Relaxed structures: I41md TaAs(001) on Fm-3m TiC(100)

4 cells of TaAs(001) on 5 of TiC(100), with [100] along [01-3]; the film is strained by −0.5% and −0.5% in the plane and +0.6% along its normal. The learned potential PET-MAD placed the film on the substrate, for up to three pairs of terminations. DFT then relaxed up to 6 Å on each side of the interface, with the rest of the substrate held and the rest of the film rigid, and the same atoms of each slab alone.

The interface (16 As, 30 C, 16 Ta and 30 Ti atoms), relaxed in r2SCAN+rVV10:
92
Lattice="3.0589 6.1178 0 -6.1178 3.0589 0 0 0 35.84" pbc="T T F"
C -0.001 0 6.558
C -3.06 3.059 6.558
C -0.001 3.059 6.558
C -3.06 6.118 6.558
C -0.001 6.118 6.558
Ti -1.531 1.53 6.659
Ti -4.59 4.589 6.659
Ti -1.531 4.589 6.659
Ti 1.528 4.589 6.659
Ti -1.531 7.648 6.659
Ti -0.001 0.002 8.748
C -1.531 1.529 8.731
Ti -3.06 3.061 8.748
Ti -0.001 3.061 8.748
C -4.59 4.588 8.731
C -1.531 4.588 8.731
C 1.528 4.588 8.731
Ti -3.06 6.12 8.748
Ti -0.001 6.12 8.748
C -1.531 7.647 8.731
Ti -1.531 1.532 10.892
C -3.059 3.058 10.885
C 0 3.058 10.885
Ti -4.589 4.591 10.892
Ti -1.531 4.591 10.892
Ti 1.528 4.591 10.892
C -3.059 6.117 10.885
C 0 6.117 10.885
C 3.059 6.117 10.885
Ti -1.53 7.65 10.892
Ti 0.001 0.004 13.028
Ti -3.058 3.068 13.032
Ti 0.002 3.062 13.024
Ti -3.058 6.109 13.034
Ti -0.002 6.109 13.027
C -1.534 1.532 13.066
C -4.585 4.592 13.06
C -1.53 4.586 13.06
C 1.536 4.591 13.064
C -1.529 7.646 13.07
Ti -1.556 1.534 15.142
Ti -1.526 7.649 15.137
C 0.005 0.012 15.224
C -3.082 3.044 15.248
C 0.003 3.051 15.195
Ti -4.581 4.588 15.175
Ti -1.546 4.575 15.194
Ti 1.573 4.591 15.168
C -3.036 6.123 15.242
C -0.002 6.124 15.214
Ti 0.024 3.072 17.186
Ti 0.027 6.005 17.244
Ti -0.046 0.105 17.282
Ti -3.124 3.035 17.342
Ti -3.001 6.113 17.324
C -1.492 4.508 17.451
C 1.626 4.606 17.451
C -4.605 4.658 17.49
C -1.611 1.588 17.643
C -1.537 7.601 17.84
Ta -1.439 3.591 19.527
Ta -4.642 5.181 19.553
Ta -0.023 6.931 19.643
Ta -2.99 8.084 19.617
As 0.755 4.488 20.539
As -0.723 1.284 20.583
As -3.816 2.994 20.603
As -2.282 5.846 20.562
Ta -2.276 2.116 22.541
Ta -0.748 5.172 22.544
Ta -3.815 6.705 22.52
Ta -5.342 3.642 22.573
As 0.017 2.883 23.52
As -3.043 4.413 23.528
As 1.539 5.937 23.526
As -1.514 7.463 23.52
Ta -0.748 1.349 25.475
Ta -3.807 2.878 25.475
Ta 0.781 4.407 25.475
Ta -2.277 5.937 25.475
As -1.512 3.642 26.465
As -4.571 5.172 26.465
As 0.017 6.701 26.465
As -3.042 8.231 26.465
Ta 0.014 2.869 28.472
Ta -3.045 4.399 28.472
Ta 1.544 5.928 28.472
Ta -1.515 7.458 28.472
As -2.282 2.106 29.437
As -5.34 3.635 29.437
As -0.752 5.165 29.437
As -3.811 6.694 29.437

The strained slab of I41md TaAs(001) alone (16 As and 16 Ta atoms), relaxed in r2SCAN+rVV10:
32
Lattice="3.0589 6.1178 0 -6.1178 3.0589 0 0 0 23.04" pbc="T T F"
Ta -1.35 3.834 6.509
Ta -4.458 5.378 6.51
Ta -0.049 6.536 6.627
Ta -3.067 8.06 6.638
As -0.706 1.364 7.084
As -3.744 2.917 7.068
As 0.821 4.402 7.597
As -2.259 5.902 7.59
Ta -2.247 2.098 9.191
Ta -5.306 3.625 9.186
Ta -0.72 5.154 9.474
Ta -3.775 6.683 9.476
As 0.023 2.813 10.338
As -3.037 4.341 10.34
As 1.601 5.969 10.344
As -1.457 7.499 10.342
Ta -0.717 1.333 12.307
Ta -3.776 2.862 12.307
Ta 0.813 4.392 12.307
Ta -2.246 5.921 12.307
As -1.481 3.627 13.297
As -4.54 5.156 13.297
As 0.048 6.686 13.297
As -3.011 8.215 13.297
Ta 0.045 2.854 15.304
Ta -3.014 4.383 15.304
Ta 1.575 5.913 15.304
Ta -1.484 7.442 15.304
As -2.25 2.09 16.269
As -5.309 3.62 16.269
As -0.721 5.149 16.269
As -3.78 6.678 16.269
